Relaxed structures: P-3m1 Ta2C(01-11) on Imma BaAg2(011)

5 cells of Ta2C(01-11) on 3 of BaAg2(011), with [5-4-13] along [31-1]; the film is strained by +2.9% and −4.3% in the plane and +0.2% along its normal. The learned potential PET-MAD placed the film on the substrate, for up to three pairs of terminations. DFT then relaxed up to 6 Å on each side of the interface, with the rest of the substrate held and the rest of the film rigid, and the same atoms of each slab alone.

The interface (24 Ag, 12 Ba, 25 C and 50 Ta atoms), relaxed in r2SCAN+rVV10:
111
Lattice="-7.4243 -5.7813 0 7.4243 -5.7813 0 0 0 34.56" pbc="T T F"
Ba 0.002 -9.379 6.527
Ba -2.473 -3.597 6.527
Ba 2.477 -3.597 6.527
Ag -4.946 -5.891 6.962
Ag 0.004 -5.891 6.962
Ag 4.953 -5.891 6.962
Ag -2.471 -6.999 7.579
Ag 2.479 -6.999 7.579
Ag 0.004 -1.218 7.579
Ag -2.471 -9.527 8.886
Ag 2.478 -9.527 8.886
Ag 0.003 -3.746 8.886
Ag 0.003 -10.58 9.865
Ag -2.472 -4.798 9.865
Ag 2.478 -4.798 9.865
Ba -4.952 -7.14 9.985
Ba -0.002 -7.14 9.985
Ba 4.947 -7.14 9.985
Ag -2.449 -6.336 12.217
Ag 2.444 -6.335 12.218
Ag 0.002 -0.522 12.239
Ba -4.931 -3.92 12.665
Ba -0.001 -3.927 12.66
Ba 4.931 -3.918 12.665
Ag -4.952 -7.291 13.303
Ag 4.95 -7.278 13.292
Ag 0 -7.407 13.422
Ba -2.509 -6.441 15.548
Ag -2.326 -3.114 15.508
Ag 2.319 -3.111 15.544
Ba 2.51 -6.438 15.553
Ba -0.003 -0.62 15.639
Ag 0.011 -8.897 15.887
Ag -4.818 -3.988 16.272
Ag 4.83 -3.976 16.268
Ag -0.009 -4.249 16.373
Ta -2.931 -2.595 18.331
Ta 2.999 -2.595 18.341
C -5.915 -6.853 18.446
C -2.936 -6.863 18.433
C 3.004 -6.863 18.433
C 5.984 -6.854 18.444
Ta -1.442 -8.387 18.464
Ta 1.509 -8.388 18.47
C 0.034 -6.86 18.464
Ta 0.035 -2.612 18.525
Ta -4.42 -5.356 18.743
Ta 4.489 -5.357 18.74
Ta 0.035 -11.095 18.785
Ta -1.448 -5.34 18.765
Ta 1.514 -5.338 18.764
Ta -2.941 -7.042 20.741
Ta 3.01 -7.042 20.739
Ta 0.034 -7.039 20.77
Ta -1.46 -1.259 20.754
Ta 1.527 -1.259 20.756
C 0.034 -11.249 20.894
C -4.419 -5.455 20.886
C -1.453 -5.462 20.892
C 1.521 -5.463 20.891
C 4.488 -5.455 20.885
Ta -2.936 -3.859 21.031
Ta 3.005 -3.86 21.032
Ta -1.452 -9.652 21.06
Ta 1.52 -9.652 21.062
Ta 0.034 -3.876 21.069
Ta 0.034 -11.444 23.067
Ta -4.42 -5.662 23.067
Ta -1.451 -5.662 23.067
Ta 1.519 -5.662 23.067
Ta 4.489 -5.662 23.067
C -1.451 -9.873 23.243
C 1.519 -9.873 23.243
C -2.936 -4.092 23.243
C 0.034 -4.092 23.243
C 3.003 -4.092 23.243
Ta -2.936 -8.303 23.419
Ta 0.034 -8.303 23.419
Ta 3.004 -8.303 23.419
Ta -1.451 -2.522 23.419
Ta 1.519 -2.522 23.419
Ta -1.453 -10.116 25.448
Ta 1.517 -10.116 25.448
Ta -2.938 -4.335 25.448
Ta 0.032 -4.335 25.448
Ta 3.002 -4.335 25.448
C -2.936 -8.538 25.622
C 0.034 -8.538 25.622
C 3.003 -8.538 25.622
C -1.451 -2.756 25.622
C 1.519 -2.756 25.622
Ta -4.421 -6.969 25.717
Ta -1.451 -6.969 25.717
Ta 1.519 -6.969 25.717
Ta 4.488 -6.969 25.717
Ta 0.034 -1.188 25.717
Ta -2.935 -8.653 27.752
Ta 0.034 -8.653 27.752
Ta 3.004 -8.653 27.752
Ta -1.45 -2.872 27.752
Ta 1.519 -2.872 27.752
C -4.419 -7.133 28.046
C -1.449 -7.133 28.046
C 1.52 -7.133 28.046
C 4.49 -7.133 28.046
Ta -5.903 -5.634 27.985
Ta -2.933 -5.634 27.985
Ta 0.036 -5.634 27.985
Ta 3.006 -5.634 27.985
Ta 5.976 -5.634 27.985
C 0.036 -1.352 28.046

The strained slab of P-3m1 Ta2C(01-11) alone (25 C and 50 Ta atoms), relaxed in r2SCAN+rVV10:
75
Lattice="-7.4243 -5.7813 0 7.4243 -5.7813 0 0 0 23.04" pbc="T T F"
C -5.906 -6.819 6.67
C -2.936 -6.819 6.67
C 0.034 -6.819 6.67
C 3.004 -6.819 6.67
C 5.973 -6.819 6.67
Ta -1.451 -8.346 6.762
Ta 1.518 -8.346 6.762
Ta -2.936 -2.565 6.762
Ta 0.034 -2.565 6.762
Ta 3.003 -2.565 6.762
Ta 0.034 -11.096 7.013
Ta -4.421 -5.315 7.013
Ta -1.451 -5.315 7.013
Ta 1.518 -5.315 7.013
Ta 4.488 -5.314 7.013
Ta -2.936 -7.012 9.018
Ta 0.034 -7.012 9.018
Ta 3.003 -7.012 9.018
Ta -1.451 -1.231 9.018
Ta 1.519 -1.231 9.018
C 0.034 -11.226 9.161
C -4.421 -5.444 9.161
C -1.451 -5.444 9.161
C 1.518 -5.444 9.161
C 4.488 -5.444 9.161
Ta -1.451 -9.648 9.336
Ta 1.518 -9.648 9.336
Ta -2.936 -3.867 9.336
Ta 0.034 -3.867 9.336
Ta 3.003 -3.867 9.336
Ta 0.034 -11.432 11.346
Ta -4.421 -5.651 11.346
Ta -1.451 -5.651 11.346
Ta 1.518 -5.651 11.346
Ta 4.488 -5.651 11.346
C -1.452 -9.862 11.522
C 1.518 -9.862 11.522
C -2.937 -4.081 11.522
C 0.033 -4.081 11.522
C 3.003 -4.081 11.522
Ta -2.936 -8.292 11.698
Ta 0.034 -8.292 11.698
Ta 3.003 -8.292 11.698
Ta -1.451 -2.51 11.698
Ta 1.518 -2.51 11.698
Ta -1.453 -10.105 13.726
Ta 1.516 -10.105 13.726
Ta -2.938 -4.324 13.726
Ta 0.032 -4.324 13.726
Ta 3.001 -4.324 13.726
C -2.937 -8.527 13.901
C 0.033 -8.527 13.901
C 3.003 -8.527 13.901
C -1.452 -2.745 13.901
C 1.518 -2.745 13.901
Ta -4.422 -6.958 13.996
Ta -1.452 -6.958 13.996
Ta 1.518 -6.958 13.996
Ta 4.488 -6.958 13.996
Ta 0.033 -1.177 13.996
Ta -2.936 -8.642 16.031
Ta 0.034 -8.642 16.031
Ta 3.003 -8.642 16.031
Ta -1.451 -2.861 16.031
Ta 1.519 -2.861 16.031
C -4.42 -7.122 16.325
C -1.45 -7.122 16.325
C 1.52 -7.122 16.325
C 4.489 -7.122 16.325
Ta -5.904 -5.622 16.264
Ta -2.934 -5.622 16.264
Ta 0.036 -5.622 16.264
Ta 3.005 -5.622 16.264
Ta 5.975 -5.622 16.264
C 0.035 -1.34 16.325
